Relaxed structures: Pm-3m LuPd(100) on C2/c Y2MoO6(110)

9 cells of LuPd(100) on 2 of Y2MoO6(110), with [010] along [1-12]; the film is strained by +1.1% and −3.4% in the plane and +1.5% along its normal. The learned potential PET-MAD placed the film on the substrate, for up to three pairs of terminations. DFT then relaxed up to 6 Å on each side of the interface, with the rest of the substrate held and the rest of the film rigid, and the same atoms of each slab alone.

The strained slab of Pm-3m LuPd(100) alone (36 Lu and 36 Pd atoms), relaxed in r2SCAN+rVV10:
72
Lattice="2.7822 9.4926 0 -10.6698 0 0 0 0 25.6" pbc="T T F"
Lu -10.536 0.374 6.947
Lu -3.114 1.429 6.947
Lu -6.361 2.483 6.947
Lu -9.609 3.538 6.947
Lu -2.186 4.593 6.947
Lu -5.434 5.647 6.947
Lu -8.681 6.702 6.947
Lu -1.259 7.757 6.947
Lu -4.506 8.812 6.947
Pd -5.201 0.374 8.456
Pd -8.449 1.429 8.456
Pd -1.027 2.483 8.456
Pd -4.274 3.538 8.456
Pd -7.521 4.593 8.456
Pd -0.099 5.648 8.456
Pd -3.347 6.702 8.456
Pd -6.594 7.757 8.456
Pd 0.828 8.812 8.456
Lu -10.536 0.374 10.301
Lu -3.114 1.429 10.301
Lu -6.362 2.483 10.301
Lu -9.609 3.538 10.301
Lu -2.187 4.593 10.301
Lu -5.434 5.648 10.301
Lu -8.682 6.702 10.301
Lu -1.259 7.757 10.301
Lu -4.507 8.812 10.301
Pd -5.202 0.374 11.996
Pd -8.449 1.429 11.996
Pd -1.027 2.483 11.996
Pd -4.274 3.538 11.996
Pd -7.522 4.593 11.996
Pd -0.099 5.647 11.996
Pd -3.347 6.702 11.996
Pd -6.594 7.757 11.996
Pd 0.828 8.812 11.996
Lu -10.536 0.374 13.72
Lu -3.114 1.429 13.72
Lu -6.362 2.483 13.72
Lu -9.609 3.538 13.72
Lu -2.187 4.593 13.72
Lu -5.434 5.647 13.72
Lu -8.682 6.702 13.72
Lu -1.259 7.757 13.72
Lu -4.507 8.812 13.72
Pd -5.205 0.372 15.416
Pd -8.452 1.427 15.416
Pd -1.03 2.482 15.416
Pd -4.277 3.537 15.416
Pd -7.525 4.591 15.416
Pd -0.102 5.646 15.416
Pd -3.35 6.701 15.416
Pd -6.597 7.755 15.416
Pd 0.825 8.81 15.416
Lu -10.54 0.369 17.212
Lu -3.118 1.423 17.212
Lu -6.365 2.478 17.212
Lu -9.613 3.533 17.212
Lu -2.19 4.588 17.212
Lu -5.438 5.642 17.212
Lu -8.685 6.697 17.212
Lu -1.263 7.752 17.212
Lu -4.51 8.806 17.212
Pd -5.208 0.37 18.692
Pd -8.456 1.425 18.692
Pd -1.033 2.48 18.692
Pd -4.281 3.534 18.692
Pd -7.528 4.589 18.692
Pd -0.106 5.644 18.692
Pd -3.353 6.699 18.692
Pd -6.601 7.753 18.692
Pd 0.822 8.808 18.692

The interface (36 Lu, 24 Mo, 144 O, 36 Pd and 48 Y atoms), relaxed in r2SCAN+rVV10:
288
Lattice="2.7822 9.4926 0 -10.6698 0 0 0 0 56" pbc="T T F"
O -6.067 0.042 7.229
O -0.732 0.042 7.229
O -5.58 8.563 8.502
O -0.245 8.563 8.502
Mo -7.014 0.222 8.611
Mo -1.679 0.222 8.611
O -7.517 1.96 8.746
O -2.182 1.96 8.746
O -4.858 2.306 9.35
O 0.477 2.306 9.35
Y -6.689 3.81 9.68
Y -1.354 3.81 9.68
O -7.589 5.721 9.941
O -2.254 5.721 9.941
O -3.214 9.162 10.037
O 2.121 9.162 10.037
Y -6.764 7.723 10.268
Y -1.43 7.723 10.268
O -8.583 0.474 10.899
O -3.248 0.474 10.899
Mo -9.449 2.05 10.901
Mo -4.114 2.05 10.901
O -8.092 3.228 11.281
O -2.757 3.228 11.281
O -5.285 3.982 11.296
O 0.05 3.982 11.296
O -5.196 7.279 11.722
O 0.139 7.279 11.722
Y -3.727 5.585 11.838
Y 1.608 5.585 11.838
O -5.329 1.558 12.151
O 0.006 1.558 12.151
O -7.875 7.543 12.215
O -2.541 7.543 12.215
Y -4.002 9.137 12.31
Y 1.333 9.137 12.31
Y -6.271 3.428 13.304
Y -0.936 3.428 13.304
O -7.791 1.56 13.404
O -2.456 1.56 13.404
O -7.716 5.009 13.479
O -2.381 5.009 13.479
O -5.04 5.25 13.786
O 0.295 5.25 13.786
Y -6.437 6.965 13.779
Y -1.102 6.965 13.779
O -5.04 8.705 14.271
O 0.295 8.705 14.271
O -7.62 9.393 14.368
O -2.285 9.393 14.368
Mo -9.002 1.016 14.64
Mo -3.667 1.016 14.64
O -9.817 2.619 14.723
O -4.483 2.619 14.723
Y -8.94 4.89 15.36
Y -3.605 4.89 15.36
O -7.15 3.265 15.635
O -1.815 3.265 15.635
O -7.838 6.862 15.578
O -2.503 6.862 15.578
Y -3.772 8.601 16.078
Y 1.563 8.601 16.078
O -8.361 0.779 16.294
O -3.026 0.779 16.294
O -5.259 6.725 16.26
O 0.076 6.725 16.26
O -5.693 1.174 16.851
O -0.358 1.174 16.851
O -5.108 4.162 17.07
O 0.227 4.162 17.07
Mo -6.335 2.814 17.175
Mo -1 2.814 17.175
Mo -6.658 6.612 17.403
Mo -1.323 6.612 17.403
O -7.885 5.264 17.508
O -2.55 5.264 17.508
O -7.3 8.252 17.726
O -1.965 8.252 17.726
O -7.734 2.701 18.317
O -2.399 2.701 18.317
O -4.632 8.647 18.283
O 0.703 8.647 18.283
Y -9.221 0.825 18.499
Y -3.886 0.825 18.499
O -5.843 6.161 18.942
O -0.508 6.161 18.942
O -5.155 2.564 18.999
O 0.18 2.564 18.999
Y -4.053 4.536 19.217
Y 1.282 4.536 19.217
O -8.51 6.807 19.854
O -3.175 6.807 19.854
Mo -3.991 8.409 19.938
Mo 1.344 8.409 19.938
O -5.373 0.032 20.209
O -0.039 0.032 20.209
O -7.953 0.72 20.306
O -2.618 0.72 20.306
Y -6.554 2.458 20.803
Y -1.219 2.458 20.803
O -7.936 4.183 20.783
O -2.601 4.183 20.783
O -5.269 4.416 21.11
O 0.066 4.416 21.11
O -5.218 7.864 21.175
O 0.117 7.864 21.175
Y -6.72 6.01 21.296
Y -1.385 6.01 21.296
Y -9.055 0.274 22.238
Y -3.72 0.274 22.238
O -5.171 1.868 22.424
O 0.163 1.868 22.424
O -7.775 7.912 22.36
O -2.44 7.912 22.36
Y -9.221 3.826 22.732
Y -3.886 3.826 22.732
O -7.839 2.1 22.752
O -2.504 2.1 22.752
O -7.822 5.563 23.229
O -2.487 5.563 23.229
O -5.067 6.251 23.326
O 0.268 6.251 23.326
Mo -3.667 7.367 23.597
Mo 1.668 7.367 23.597
O -4.483 8.97 23.681
O 0.852 8.97 23.681
Y -6.388 1.748 24.318
Y -1.053 1.748 24.318
O -5.286 3.72 24.536
O 0.049 3.72 24.536
O -9.932 0.123 24.592
O -4.597 0.123 24.592
Y -6.554 5.459 25.036
Y -1.219 5.459 25.036
O -8.041 3.583 25.218
O -2.706 3.583 25.218
O -8.361 7.129 25.251
O -3.026 7.129 25.251
O -5.693 7.525 25.809
O -0.358 7.525 25.809
O -7.89 1.02 26.027
O -2.555 1.02 26.027
Mo -6.335 9.164 26.132
Mo -1 9.164 26.132
Mo -9.44 3.47 26.36
Mo -4.105 3.47 26.36
O -5.333 2.122 26.465
O 0.002 2.122 26.465
O -4.747 5.11 26.683
O 0.588 5.11 26.683
O -7.414 5.505 27.241
O -2.079 5.505 27.241
O -7.734 9.051 27.275
O -2.399 9.051 27.275
Y -3.886 7.175 27.457
Y 1.448 7.175 27.457
O -8.625 3.019 27.9
O -3.29 3.019 27.9
O -5.155 8.915 27.956
O 0.18 8.915 27.956
Y -6.835 1.394 28.174
Y -1.5 1.394 28.174
O -5.958 3.665 28.811
O -0.623 3.665 28.811
Mo -6.773 5.267 28.895
Mo -1.438 5.267 28.895
O -5.374 6.383 29.167
O -0.039 6.383 29.167
O -7.953 7.071 29.263
O -2.618 7.071 29.263
O -5.388 0.99 29.746
Y -6.538 8.777 29.728
Y -1.198 8.795 29.728
O -0.046 1.029 29.755
O -8.069 1.252 30.045
O -2.724 1.277 30.021
O -8.068 4.749 30.092
Y -4.179 2.872 30.17
O -2.674 4.69 30.156
Y -9.45 2.912 30.268
O -5.38 4.772 31.125
Y -3.744 6.515 31.132
Y 1.633 6.62 31.202
O 0.05 4.746 31.415
O -5.136 8.192 31.36
O 0.184 8.364 31.438
Y -1.255 0.732 31.544
Y -6.681 0.705 31.605
O -7.778 8.448 31.801
O -2.527 8.374 31.833
O -5.205 2.363 32.141
O -7.758 3.057 32.245
O 0.257 2.232 32.268
O -2.328 2.731 32.466
Mo -6.271 4.218 32.592
Mo -0.912 3.994 32.76
O -7.47 5.814 32.957
O -2.049 5.615 33.095
O -4.845 6.006 33.248
Y -6.206 7.851 33.227
Y -1.047 7.859 33.236
O 0.679 6.547 33.342
O -7.73 0.467 33.675
Y -8.974 2.304 33.877
Y -4.01 2.624 33.893
O -6.016 3.594 34.407
O -0.358 3.573 34.488
Mo -8.797 5.885 34.523
Mo -3.434 6.152 34.508
O -4.343 0.713 34.931
O -3.084 4.277 34.996
O -2.251 7.624 35.138
O -4.766 7.663 35.133
O -8.589 4.066 35.237
Lu -3.66 9.483 35.295
O 0.308 6.033 36.018
O -7.138 6.029 36.066
Lu -6.786 3.9 36.361
Lu 0.269 3.931 36.492
Lu -3.519 0.923 36.883
Lu -5.499 7.054 36.949
Lu -1.415 7.071 37.001
Lu -3.217 4.363 37.051
Lu 1.876 6.981 37.075
Pd -7.669 1.436 37.474
Lu -10.167 0.641 37.57
Pd -1.621 2.237 38.536
Pd -4.955 2.945 38.54
Pd -2.812 9.34 38.461
Pd 0.252 8.627 38.742
Pd -8.314 4.282 38.788
Pd -0.883 5.107 38.876
Pd -3.7 6.41 38.915
Pd -7.251 7.689 39.11
Lu -7.028 2.156 40.17
Lu -6.05 5.296 40.2
Lu -3.806 1.084 40.316
Lu 0.418 3.147 40.285
Lu -5.035 8.545 40.259
Lu -2.885 4.177 40.411
Lu 1.312 6.343 40.388
Lu -1.804 7.437 40.427
Lu -0.584 0.092 40.546
Pd -5.845 0.038 42.058
Pd -9.092 1.093 42.058
Pd -1.67 2.148 42.058
Pd -4.918 3.203 42.058
Pd -8.165 4.257 42.058
Pd -0.743 5.312 42.058
Pd -3.99 6.367 42.058
Pd -7.238 7.421 42.058
Pd 0.185 8.476 42.058
Lu -0.51 0.038 43.782
Lu -3.758 1.093 43.782
Lu -7.005 2.148 43.782
Lu 0.417 3.203 43.782
Lu -2.83 4.257 43.782
Lu -6.078 5.312 43.782
Lu 1.345 6.367 43.782
Lu -1.903 7.421 43.782
Lu -5.15 8.476 43.782
Pd -5.848 0.037 45.477
Pd -9.096 1.092 45.477
Pd -1.673 2.146 45.477
Pd -4.921 3.201 45.477
Pd -8.168 4.256 45.477
Pd -0.746 5.311 45.477
Pd -3.993 6.365 45.477
Pd -7.241 7.42 45.477
Pd 0.181 8.475 45.477
Lu -0.514 0.033 47.274
Lu -3.761 1.088 47.274
Lu -7.009 2.143 47.274
Lu 0.414 3.197 47.274
Lu -2.834 4.252 47.274
Lu -6.081 5.307 47.274
Lu 1.341 6.362 47.274
Lu -1.906 7.416 47.274
Lu -5.154 8.471 47.274
Pd -5.851 0.035 48.753
Pd -9.099 1.09 48.753
Pd -1.677 2.144 48.753
Pd -4.924 3.199 48.753
Pd -8.172 4.254 48.753
Pd -0.749 5.309 48.753
Pd -3.997 6.363 48.753
Pd -7.244 7.418 48.753
Pd 0.178 8.473 48.753
